Relaxed point defects in KGaSe2 (I4/mcm)

Each is one defect in a periodic cell, named by the atoms that it adds and removes. Nearby atoms may have rearranged, and its site needn't be the most stable one. Unless it was free, the lattice is the bulk crystal's, which may come from another functional.

K in place of one Se atom (Ga12K13Se23, charge +3), relaxed in r2SCAN:
48
Lattice="4.0252 4.0252 9.764 -4.0252 -4.0252 9.764 8.0505 -8.0505 0" pbc="T T T"
K 3.859 -3.897 1.604
K 0.126 -0.168 1.601
Se 5.425 -6.661 3.138
Se 2.804 -1.216 3.242
Ga 4.128 -7.949 4.874
Ga 0.039 -3.987 4.875
K 4.032 -3.904 4.862
K 0.123 0.004 4.863
Se 5.284 -9.348 6.528
Se 2.733 -6.789 6.528
Se 6.877 -5.195 6.513
Se 1.331 -2.701 6.476
Se 5.371 -1.237 6.494
Se 2.793 1.348 6.493
Ga 3.13 -8.947 7.476
Ga 0.068 -3.957 8.132
K 3.962 -3.738 8.068
K 0.287 -0.064 8.066
Ga 4.087 0.06 8.116
Ga 8.084 -3.993 8.217
K 4.934 -7.141 9.643
Se 2.52 -9.541 9.761
Se 9.309 -5.364 9.773
Se 1.381 -5.252 9.762
Se 6.719 -2.761 9.772
Se -1.223 -2.639 9.762
Se 2.815 -1.207 9.769
Se 5.352 1.322 9.763
Ga 8.084 -3.992 11.333
Ga 0.066 -3.959 11.393
Ga 4.087 0.061 11.413
K 3.97 -3.769 11.461
K 0.255 -0.058 11.464
Ga 3.169 -8.907 12.006
Se 5.291 -9.36 13.002
Se 2.721 -6.782 13.001
Se 6.872 -5.199 13.032
Se 1.335 -2.698 13.039
Se 5.369 -1.241 13.031
Se 2.788 1.346 13.031
Ga 4.112 -7.965 14.64
Ga 0.046 -3.98 14.647
K 4.033 -3.897 14.666
K 0.131 0.006 14.665
Se 2.803 -1.217 16.291
Se 5.414 -6.676 16.38
K 3.856 -3.897 17.928
K 0.127 -0.171 17.931

K in place of one Se atom (Ga12K13Se23, charge -3), relaxed in r2SCAN:
48
Lattice="4.0252 4.0252 9.764 -4.0252 -4.0252 9.764 8.0505 -8.0505 0" pbc="T T T"
K 7.794 -7.891 1.639
K 4.191 -4.289 1.613
Se 2.688 -1.335 3.157
Se 5.499 -6.71 3.699
Ga 3.956 -0.062 4.843
K 4.035 -4.097 4.857
Ga 7.996 -4.113 4.861
K -0.008 -0.083 4.898
Se 2.617 -6.775 6.394
Se 5.338 -9.509 6.458
Se 1.247 -2.799 6.458
Se 5.255 -1.323 6.451
Se 2.713 1.246 6.497
Se 6.751 -5.347 6.596
K 3.842 -4.047 7.98
K 0.025 -0.094 8.042
Ga -0.029 -4.055 8.114
Ga 8.049 -3.933 8.118
Ga 4.041 -0.016 8.099
Ga 4.328 -7.756 8.226
Se 6.436 -2.561 9.279
Se 9.361 -5.421 9.551
Se 1.282 -5.324 9.748
Se -1.299 -2.738 9.731
Se 2.725 -1.284 9.75
Se 5.311 1.291 9.725
Se 2.812 -9.265 9.757
K 6.251 -5.697 9.971
Ga 4.323 -7.847 11.325
Ga -0.047 -4.052 11.361
Ga 4.054 0.007 11.351
K 3.886 -3.936 11.48
Ga 8.065 -3.691 11.535
K 0.035 -0.08 11.493
Se 1.23 -2.763 12.977
Se 5.301 -1.333 12.976
Se 2.732 1.236 12.99
Se 2.627 -6.79 13.143
Se 5.314 -9.516 13.184
Se 6.716 -5.46 13.194
Ga 3.988 -0.081 14.605
K 7.956 -8.1 14.705
K 4.034 -4.18 14.67
Ga 8.052 -4.111 14.723
Se 5.297 -6.798 16.22
Se 2.728 -1.338 16.271
K 7.934 -7.92 17.925
K 4.196 -4.095 17.888

K in place of one Se atom (Ga12K13Se23, charge +2, atomic moments summing to 0.7 μB), relaxed in r2SCAN:
48
Lattice="4.0252 4.0252 9.764 -4.0252 -4.0252 9.764 8.0505 -8.0505 0" pbc="T T T"
K 3.921 -3.913 1.605
K 0.111 -0.106 1.605
Se 5.4 -6.68 3.21
Se 2.803 -1.218 3.242
Ga 4.088 -7.988 4.836
Ga 0.038 -3.988 4.874
K 4.034 -3.958 4.877
K 0.063 0.005 4.879
Se 5.29 -9.373 6.454
Se 2.714 -6.78 6.459
Se 1.337 -2.696 6.472
Se 5.372 -1.228 6.501
Se 2.8 1.349 6.501
Se 6.817 -5.252 6.607
Ga 3.116 -8.96 7.434
Ga 0.073 -3.953 8.126
K 3.985 -3.744 8.069
K 0.282 -0.045 8.066
Ga 4.102 0.076 8.121
Ga 8.107 -3.968 8.194
K 4.916 -7.165 9.628
Se 2.62 -9.453 9.76
Se 9.343 -5.33 9.768
Se 1.386 -5.238 9.762
Se 6.751 -2.724 9.768
Se -1.207 -2.635 9.761
Se 2.826 -1.196 9.768
Se 5.373 1.342 9.762
Ga 8.105 -3.97 11.343
Ga 0.071 -3.955 11.399
Ga 4.102 0.076 11.407
K 3.988 -3.775 11.46
K 0.25 -0.041 11.462
Ga 3.146 -8.93 12.058
Se 6.826 -5.243 12.947
Se 1.339 -2.694 13.044
Se 5.369 -1.233 13.023
Se 2.796 1.346 13.024
Se 5.277 -9.386 13.084
Se 2.699 -6.793 13.079
Ga 0.043 -3.982 14.649
Ga 4.066 -8.01 14.694
K 4.041 -3.95 14.653
K 0.073 0.011 14.651
Se 5.389 -6.69 16.301
Se 2.803 -1.219 16.29
K 3.921 -3.913 17.926
K 0.11 -0.107 17.925

K in place of one Se atom (Ga12K13Se23, charge -2, atomic moments summing to 0.7 μB), relaxed in r2SCAN:
48
Lattice="4.0252 4.0252 9.764 -4.0252 -4.0252 9.764 8.0505 -8.0505 0" pbc="T T T"
K 7.923 -7.899 1.62
K 4.19 -4.152 1.614
Se 2.704 -1.337 3.2
Se 5.374 -6.718 3.465
K 7.976 -8.102 4.868
K 4.015 -4.093 4.857
Ga 7.996 -4.089 4.855
Ga 3.963 -0.065 4.888
Se 5.301 -9.48 6.374
Se 2.61 -6.758 6.366
Se 1.237 -2.789 6.456
Se 5.281 -1.318 6.523
Se 2.711 1.251 6.527
Se 6.737 -5.33 6.602
K 3.856 -3.975 8.012
K 0.039 -0.148 8.027
Ga -0.024 -4.051 8.121
Ga 8.098 -3.956 8.106
Ga 4.044 0.015 8.132
Ga 4.274 -7.806 8.219
Se 9.369 -5.411 9.614
Se 6.636 -2.661 9.575
Se 2.776 -9.31 9.754
K 6.2 -5.827 9.846
Se 1.295 -5.315 9.754
Se -1.287 -2.736 9.754
Se 2.737 -1.278 9.762
Se 5.322 1.304 9.755
Ga 4.283 -7.876 11.319
Ga -0.031 -4.057 11.391
Ga 4.047 0.021 11.371
K 3.863 -3.951 11.498
Ga 8.136 -3.898 11.452
K 0.036 -0.144 11.494
Se 6.708 -5.373 13.043
Se 1.239 -2.776 13.023
Se 5.289 -1.317 12.986
Se 2.71 1.257 12.988
Se 5.304 -9.508 13.205
Se 2.625 -6.777 13.162
Ga 3.968 -0.063 14.605
K 7.95 -8.083 14.68
K 4.01 -4.137 14.676
Ga 8.009 -4.071 14.686
Se 5.301 -6.781 16.22
Se 2.718 -1.317 16.279
K 7.977 -7.915 17.906
K 4.184 -4.083 17.897

Ga in place of one Se atom (Ga13K12Se23, charge +1), relaxed in r2SCAN:
48
Lattice="4.0252 4.0252 9.764 -4.0252 -4.0252 9.764 8.0505 -8.0505 0" pbc="T T T"
K 4.039 -4.006 1.62
K 0.024 0.014 1.617
Se 5.296 -6.786 3.161
Se 2.766 -1.258 3.232
K 3.99 -4.06 4.867
K -0.036 -0.038 4.866
Ga 4.026 0 4.891
Ga 7.999 -4.076 5.053
Se 5.293 -9.415 6.3
Se 2.66 -6.775 6.297
Se 1.299 -2.734 6.475
Se 5.324 -1.276 6.514
Se 2.754 1.303 6.512
Se 6.7 -5.373 6.625
Ga 4.057 -8.013 7.756
Ga 0.04 -3.99 8.127
K 3.977 -3.885 8.078
K 0.138 -0.05 8.078
Ga 4.062 0.037 8.134
Ga 8.024 -4.053 8.181
Se 2.969 -9.108 9.758
Ga 4.977 -7.093 9.765
Se 9.326 -5.362 9.762
Se 1.352 -5.281 9.763
Se -1.243 -2.676 9.762
Se 6.721 -2.746 9.762
Se 2.779 -1.243 9.764
Se 5.344 1.316 9.758
Ga 8.022 -4.055 11.342
Ga 0.037 -3.992 11.398
K 3.979 -3.886 11.444
K 0.134 -0.049 11.444
Ga 4.065 0.04 11.389
Ga 4.047 -8.028 11.763
Se 6.701 -5.372 12.904
Se 1.301 -2.732 13.042
Se 5.325 -1.277 13.008
Se 2.753 1.303 13.009
Se 5.291 -9.421 13.221
Se 2.657 -6.781 13.223
Ga 8.004 -4.069 14.467
Ga 4.023 -0.004 14.63
K 3.989 -4.062 14.655
K -0.034 -0.037 14.655
Se 2.767 -1.257 16.296
Se 5.293 -6.789 16.353
K 4.043 -4.006 17.902
K 0.022 0.018 17.904

Ga in place of one Se atom (Ga13K12Se23, charge +3), relaxed in r2SCAN:
48
Lattice="4.0252 4.0252 9.764 -4.0252 -4.0252 9.764 8.0505 -8.0505 0" pbc="T T T"
K 3.862 -3.916 1.631
K 0.142 -0.215 1.617
Se 5.499 -6.636 3.134
Se 2.812 -1.255 3.271
Ga 4.223 -7.96 4.843
Ga 0.051 -3.986 4.865
K 4.077 -3.92 4.877
K 0.146 -0.031 4.895
Se 5.392 -9.426 6.428
Se 2.812 -6.799 6.529
Se 6.924 -5.145 6.524
Se 1.342 -2.719 6.498
Se 5.376 -1.243 6.49
Se 2.771 1.315 6.505
Ga 3.321 -8.948 7.448
Ga 0.043 -3.981 8.085
K 4.084 -3.767 8.091
K 0.098 0.004 8.122
Ga 4.049 0.013 8.123
Ga 8.146 -3.953 8.223
Ga 3.659 -6.719 9.688
Se 2.58 -9.291 9.759
Se 1.337 -5.313 9.757
Se 9.395 -5.308 9.771
Se -1.224 -2.738 9.759
Se 6.813 -2.673 9.766
Se 2.759 -1.242 9.766
Se 5.337 1.265 9.761
Ga 8.138 -3.954 11.317
Ga 0.038 -3.983 11.433
K 4.083 -3.796 11.43
K 0.09 0.004 11.406
Ga 4.051 0.013 11.403
Ga 3.339 -8.916 12.046
Se 2.811 -6.799 13.013
Se 6.916 -5.147 13.017
Se 1.342 -2.72 13.014
Se 5.374 -1.249 13.032
Se 2.771 1.314 13.018
Se 5.385 -9.428 13.097
K 4.074 -3.915 14.649
K 0.151 -0.035 14.631
Ga 4.214 -7.966 14.682
Ga 0.054 -3.98 14.657
Se 2.811 -1.257 16.257
Se 5.506 -6.645 16.393
K 3.858 -3.919 17.896
K 0.143 -0.22 17.912

Ga in place of one Se atom (Ga13K12Se23, charge -1), relaxed in r2SCAN:
48
Lattice="4.0252 4.0252 9.764 -4.0252 -4.0252 9.764 8.0505 -8.0505 0" pbc="T T T"
K 8.004 -7.985 1.613
K 4.201 -4.029 1.619
Se 5.293 -6.821 3.223
Se 2.771 -1.294 3.248
K 7.994 -8.089 4.867
K 4.051 -4.101 4.868
Ga 8.027 -4.092 4.899
Ga 4.015 0.002 4.891
Se 5.344 -9.518 6.329
Se 2.765 -6.816 6.447
Se 1.272 -2.727 6.48
Se 5.34 -1.236 6.518
Se 2.721 1.288 6.518
Se 6.698 -5.317 6.567
Ga 4.322 -8.068 8.116
K 7.992 -8.1 8.085
Ga 0.019 -4.017 8.126
Ga 7.988 -4.012 8.149
K 3.98 -3.807 8.068
Ga 4.055 0.061 8.134
Ga 5.125 -6.34 9.75
Se 2.829 -9.313 9.762
Se 9.211 -5.387 9.762
Se 1.348 -5.264 9.759
Se -1.276 -2.737 9.759
Se 6.792 -2.63 9.763
Se 2.736 -1.193 9.762
Se 5.343 1.336 9.755
Ga 4.313 -8.053 11.405
K 7.989 -8.098 11.432
Ga 0.016 -4.021 11.393
Ga 7.986 -4.015 11.376
Ga 4.06 0.062 11.383
K 3.984 -3.819 11.451
Se 6.698 -5.318 12.965
Se 1.27 -2.728 13.032
Se 5.339 -1.238 13.003
Se 2.725 1.286 12.998
Se 2.757 -6.814 13.079
Se 5.337 -9.508 13.188
Ga 8.034 -4.093 14.625
Ga 4.012 -0.001 14.63
K 7.994 -8.092 14.65
K 4.049 -4.099 14.654
Se 5.29 -6.821 16.295
Se 2.772 -1.295 16.278
K 7.999 -7.986 17.905
K 4.204 -4.032 17.902

Ga in place of one Se atom (Ga13K12Se23, charge -3), loosely relaxed in r2SCAN:
48
Lattice="4.0252 4.0252 9.764 -4.0252 -4.0252 9.764 8.0505 -8.0505 0" pbc="T T T"
K 8.027 -7.886 1.631
K 4.199 -4.032 1.626
Se 5.276 -6.796 3.236
Se 2.693 -1.322 3.324
K 7.973 -8.04 4.884
K 4.027 -4.099 4.88
Ga 8.004 -4.069 4.86
Ga 4.005 -0.019 4.9
Se 5.323 -9.434 6.356
Se 2.635 -6.742 6.351
Se 1.262 -2.756 6.48
Se 5.314 -1.291 6.532
Se 2.743 1.296 6.535
Se 6.744 -5.32 6.575
K 3.998 -4.069 8.101
Ga -0.035 -4.039 8.136
K -0.014 -0.043 8.097
Ga 4.056 0.026 8.142
Ga 8.042 -4.031 8.159
Ga 4.217 -7.849 8.304
Ga 5.67 -6.488 9.743
Se 2.708 -9.368 9.762
Se 1.325 -5.293 9.753
Se 9.404 -5.279 9.76
Se -1.304 -2.707 9.766
Se 6.799 -2.664 9.759
Se 2.768 -1.265 9.763
Se 5.349 1.315 9.757
Ga 4.227 -7.845 11.205
Ga -0.047 -4.062 11.393
K 4.002 -4.079 11.414
Ga 8.037 -4.035 11.36
K -0.032 -0.039 11.423
Ga 4.057 0.029 11.38
Se 6.743 -5.319 12.955
Se 1.26 -2.766 13.038
Se 5.31 -1.291 12.993
Se 2.74 1.294 12.988
Se 5.319 -9.431 13.155
Se 2.645 -6.748 13.158
K 7.979 -8.048 14.637
K 4.014 -4.096 14.639
Ga 4.006 -0.015 14.624
Ga 8.006 -4.065 14.662
Se 2.702 -1.303 16.227
Se 5.279 -6.796 16.276
K 8.029 -7.876 17.889
K 4.203 -4.031 17.891

Ga in place of one Se atom (Ga13K12Se23, charge +2, atomic moments summing to 0.7 μB), relaxed in r2SCAN:
48
Lattice="4.0252 4.0252 9.764 -4.0252 -4.0252 9.764 8.0505 -8.0505 0" pbc="T T T"
K 3.926 -3.933 1.63
K 0.138 -0.144 1.62
Se 5.468 -6.645 3.192
Se 2.811 -1.256 3.272
Ga 4.19 -7.978 4.812
Ga 0.05 -3.988 4.86
K 4.075 -3.951 4.888
K 0.107 -0.022 4.9
Se 5.388 -9.432 6.357
Se 2.812 -6.776 6.468
Se 1.341 -2.719 6.497
Se 5.377 -1.239 6.503
Se 2.78 1.317 6.517
Se 6.87 -5.193 6.586
Ga 3.283 -8.968 7.383
Ga 0.048 -3.987 8.093
K 4.093 -3.799 8.101
K 0.081 0.012 8.117
Ga 4.064 0.026 8.131
Ga 8.148 -3.94 8.202
Ga 3.752 -6.793 9.67
Se 2.747 -9.245 9.756
Se 1.346 -5.312 9.756
Se 9.41 -5.279 9.771
Se -1.215 -2.729 9.76
Se 6.827 -2.654 9.767
Se 2.769 -1.237 9.764
Se 5.359 1.287 9.761
Ga 8.143 -3.939 11.336
Ga 0.043 -3.99 11.424
K 4.086 -3.838 11.422
K 0.068 0.015 11.41
Ga 4.065 0.024 11.393
Ga 3.281 -8.909 12.117
Se 6.873 -5.182 12.968
Se 1.341 -2.721 13.014
Se 5.373 -1.247 13.019
Se 2.781 1.315 13.004
Se 2.782 -6.769 13.095
Se 5.356 -9.423 13.166
K 4.083 -3.941 14.642
K 0.106 -0.026 14.622
Ga 4.155 -7.984 14.723
Ga 0.054 -3.982 14.661
Se 5.464 -6.658 16.321
Se 2.81 -1.258 16.256
K 3.928 -3.939 17.896
K 0.137 -0.155 17.906

Ga in place of one Se atom (Ga13K12Se23, charge -2, atomic moments summing to 0.5 μB), relaxed in r2SCAN:
48
Lattice="4.0252 4.0252 9.764 -4.0252 -4.0252 9.764 8.0505 -8.0505 0" pbc="T T T"
K 8.012 -7.902 1.624
K 4.171 -4.061 1.624
Se 5.281 -6.797 3.242
Se 2.73 -1.289 3.256
K 7.977 -8.042 4.877
K 4.032 -4.097 4.873
Ga 8.011 -4.064 4.863
Ga 4.011 -0.013 4.89
Se 5.32 -9.429 6.385
Se 2.65 -6.751 6.388
Se 1.271 -2.754 6.49
Se 5.304 -1.288 6.521
Se 2.742 1.285 6.522
Se 6.745 -5.324 6.56
Ga -0.008 -4.031 8.129
K 4.005 -4.039 8.099
K -0.007 -0.017 8.101
Ga 4.047 0.022 8.142
Ga 4.193 -7.884 8.227
Ga 8.039 -4.036 8.153
Ga 5.61 -6.474 9.75
Se 2.733 -9.336 9.761
Se 1.287 -5.301 9.761
Se 9.39 -5.286 9.762
Se -1.275 -2.732 9.761
Se 6.793 -2.681 9.761
Se 2.753 -1.268 9.762
Se 5.338 1.306 9.757
Ga 4.197 -7.88 11.288
K 8.036 -8.061 11.42
Ga -0.01 -4.033 11.393
K 4.013 -4.043 11.419
Ga 8.034 -4.04 11.369
Ga 4.049 0.023 11.379
Se 6.745 -5.324 12.974
Se 1.273 -2.754 13.026
Se 5.305 -1.288 12.999
Se 2.743 1.285 12.998
Se 5.316 -9.424 13.132
Se 2.656 -6.756 13.128
K 7.98 -8.047 14.643
K 4.026 -4.096 14.645
Ga 4.009 -0.015 14.63
Ga 8.014 -4.06 14.662
Se 5.283 -6.796 16.274
Se 2.729 -1.288 16.272
K 8.012 -7.901 17.896
K 4.171 -4.06 17.895

Ga in place of one K atom (Ga13K11Se24, charge +2), loosely relaxed in r2SCAN:
48
Lattice="4.0252 4.0252 9.764 -4.0252 -4.0252 9.764 8.0505 -8.0505 0" pbc="T T T"
K 3.972 -4.168 1.585
Se 2.589 -1.06 3.047
Se 5.248 -6.795 3.264
K 7.792 -8.112 4.759
K 3.901 -4.186 4.885
Ga 7.682 -3.849 5.101
Se 5.188 -1.353 6.367
Se 2.659 -6.797 6.529
Se 1.211 -2.795 6.48
Se 2.695 1.308 6.477
Se 5.253 -9.368 6.551
Se 6.633 -5.357 6.567
Ga 0.139 -4.337 7.919
Ga 3.947 -8.085 8.136
K 8.052 -8.021 8.082
K 4.023 -4.008 8.128
Ga 3.983 -0.052 8.098
Ga 8.007 -4.11 8.208
Se 5.255 -6.775 9.738
Se 1.36 -5.448 9.686
Se 2.7 -1.314 9.738
Se 5.322 1.182 9.686
Se 2.7 -9.376 9.787
Se 9.314 -5.369 9.776
Se 6.732 -2.783 9.775
Se -1.214 -2.696 9.771
Ga 3.904 -7.983 11.299
Ga 0.342 -4.036 11.272
Ga 4.01 -0.002 11.342
K 8.093 -7.944 11.386
Ga 8.05 -4.073 11.408
K 4.138 -4.024 11.38
Ga -2.252 -3.068 11.842
Se 5.269 -9.201 13.014
Se 2.64 -6.762 13
Se 6.742 -5.354 13.036
Se 1.338 -2.738 12.994
Se 5.296 -1.302 12.985
Se 2.715 1.275 12.958
K 4.077 -4.034 14.627
Ga 3.946 -0.038 14.551
K 8.059 -7.975 14.736
Ga 8.003 -4.047 14.657
Ga -0.017 -3.912 14.653
Se 2.676 -1.378 16.213
Se 5.233 -6.832 16.284
K 3.956 -4.187 17.867
K -0.06 -0.081 18.195

Ga in place of one K atom (Ga13K11Se24, charge +1, atomic moments summing to 0.6 μB), relaxed in r2SCAN:
48
Lattice="4.0252 4.0252 9.764 -4.0252 -4.0252 9.764 8.0505 -8.0505 0" pbc="T T T"
K 3.982 -4.106 1.601
Se 2.647 -1.075 3.095
Se 5.236 -6.779 3.259
K 7.841 -8.134 4.72
K 3.921 -4.115 4.877
Ga 7.895 -4.015 4.936
Se 5.221 -1.323 6.407
Se 5.273 -9.365 6.528
Se 2.674 -6.806 6.547
Se 6.687 -5.358 6.499
Se 1.221 -2.785 6.488
Se 2.697 1.308 6.491
Ga 3.997 -8.084 8.144
K 8.061 -8.02 8.055
Ga 0.038 -4.167 8.059
K 4.013 -4.011 8.119
Ga 3.993 -0.028 8.102
Ga 7.999 -4.1 8.158
Se 5.293 -6.757 9.735
Se 1.328 -5.376 9.734
Se 2.711 -1.305 9.738
Se 5.316 1.213 9.723
Se 2.793 -9.402 9.824
Se 9.286 -5.362 9.77
Se 6.73 -2.77 9.752
Se -1.16 -2.669 9.782
Ga 3.992 -7.975 11.347
K 8.098 -7.974 11.394
Ga 8.03 -4.059 11.395
Ga 0.235 -3.994 11.352
K 4.097 -4.017 11.38
Ga 4.004 -0.01 11.363
Ga -2.864 -3.307 11.55
Se 5.359 -9.266 12.973
Se 2.686 -6.774 13.005
Se 6.734 -5.34 13.033
Se 1.353 -2.718 13.029
Se 5.288 -1.309 13.003
Se 2.712 1.248 12.993
K 4.042 -4.054 14.641
Ga -0.028 -3.93 14.635
Ga 3.955 -0.054 14.611
K 8.07 -8.003 14.744
Ga 8.003 -4.041 14.659
Se 5.256 -6.851 16.263
Se 2.695 -1.348 16.285
K 3.975 -4.155 17.879
K -0.085 -0.096 18.159

One K vacancy (Ga32K31Se64, charge -1), relaxed in r2SCAN:
127
Lattice="0 16.1009 0 -16.1009 0 0 -8.0505 8.0505 13.0187" pbc="T T T"
Se -13.284 1.326 0.015
Se -1.324 2.816 0.023
Se -14.778 13.283 0.014
Se -2.816 14.776 0.018
K -12.061 4.047 1.628
Ga -8.048 4.04 1.627
K -4.044 4.044 1.627
Ga -16.1 4.055 1.631
K -16.098 8.049 1.629
K -8.048 8.048 1.626
Ga -4.04 8.048 1.629
Ga -12.067 8.054 1.628
Ga -16.102 12.048 1.628
K -12.064 12.064 1.628
Ga -8.052 12.067 1.627
K -4.046 12.06 1.627
Ga -12.05 16.103 1.628
K -8.049 16.098 1.627
Ga -4.054 16.098 1.628
Se -14.777 2.817 3.241
Se -17.426 13.287 3.237
Se -13.286 14.781 3.24
Se -2.816 17.426 3.234
Se -6.77 2.752 3.256
Se -17.393 5.34 3.262
Se -9.328 5.323 3.262
Se -13.348 6.774 3.264
Se -5.326 6.77 3.267
Se -10.776 9.333 3.259
Se -2.754 9.329 3.258
Se -14.812 10.762 3.261
Se -6.772 10.777 3.259
Se -9.33 13.348 3.26
Se -5.341 14.812 3.264
Se -10.761 17.393 3.257
K -16.104 16.104 4.293
K -12.063 4.024 4.884
Ga -8.047 4.032 4.891
K -4.023 4.034 4.884
Ga -16.082 4.054 4.868
K -16.104 8.055 4.886
Ga -12.06 8.052 4.894
K -8.053 8.052 4.95
Ga -4.038 8.055 4.897
Ga -16.129 12.048 4.865
K -12.074 12.064 4.883
Ga -8.053 12.061 4.891
K -4.033 12.074 4.882
Ga -12.046 16.082 4.867
K -8.053 16.104 4.884
Ga -4.057 16.132 4.867
Se -14.804 5.326 6.516
Se -6.77 5.319 6.525
Se -18.851 6.77 6.52
Se -10.782 6.772 6.532
Se -13.352 9.335 6.518
Se -5.321 9.333 6.532
Se -17.399 10.777 6.522
Se -9.33 10.782 6.531
Se -14.829 13.354 6.465
Se -6.765 13.354 6.511
Se -18.857 14.834 6.476
Se -10.774 14.805 6.517
Se -13.347 17.371 6.479
Se -5.33 17.4 6.52
Se -17.374 18.848 6.474
Se -9.335 18.848 6.516
K -16.098 16.098 7.937
K -16.099 8.048 8.137
K -20.132 12.084 8.136
Ga -16.094 12.083 8.115
K -12.078 12.074 8.137
Ga -20.13 16.1 8.12
Ga -12.075 16.099 8.121
K -8.048 16.097 8.137
K -20.125 20.132 8.137
Ga -16.104 20.122 8.116
K -12.073 20.124 8.137
Ga -20.134 8.049 8.159
Ga -12.075 8.054 8.159
Ga -8.051 12.083 8.153
Ga -8.051 20.127 8.152
K -8.05 8.049 8.338
Se -17.378 13.37 9.743
Se -13.37 14.819 9.747
Se -18.83 17.381 9.741
Se -14.821 18.831 9.742
Se -21.403 6.782 9.809
Se -13.378 6.751 9.757
Se -10.799 9.319 9.804
Se -18.824 9.351 9.752
Se -14.816 10.8 9.754
Se -6.784 10.808 9.797
Se -9.348 13.38 9.759
Se -21.404 14.815 9.761
Se -10.796 17.385 9.757
Se -6.753 18.823 9.753
Se -17.383 21.402 9.756
Se -9.319 21.396 9.798
K -16.104 16.103 11.324
Ga -12.106 8.024 11.41
Ga -20.091 8.076 11.409
K -16.104 8.053 11.387
K -20.123 12.086 11.39
Ga -16.101 12.086 11.378
K -12.084 12.073 11.39
Ga -8.077 12.106 11.41
Ga -20.111 16.104 11.379
Ga -12.083 16.097 11.38
K -8.052 16.103 11.389
K -20.113 20.125 11.389
Ga -16.1 20.111 11.379
K -12.073 20.112 11.391
Ga -8.026 20.091 11.407
K -8.052 8.051 11.982
Se -13.39 9.34 13.014
Se -17.378 10.804 13.015
Se -22.862 13.391 13.014
Se -14.819 13.375 13.009
Se -18.829 14.824 13.014
Se -10.804 14.822 13.016
Se -21.398 17.38 13.012
Se -13.373 17.377 13.01
Se -17.383 18.827 13.014
Se -9.341 18.81 13.016
Se -14.823 21.398 13.01
Se -18.812 22.862 13.016
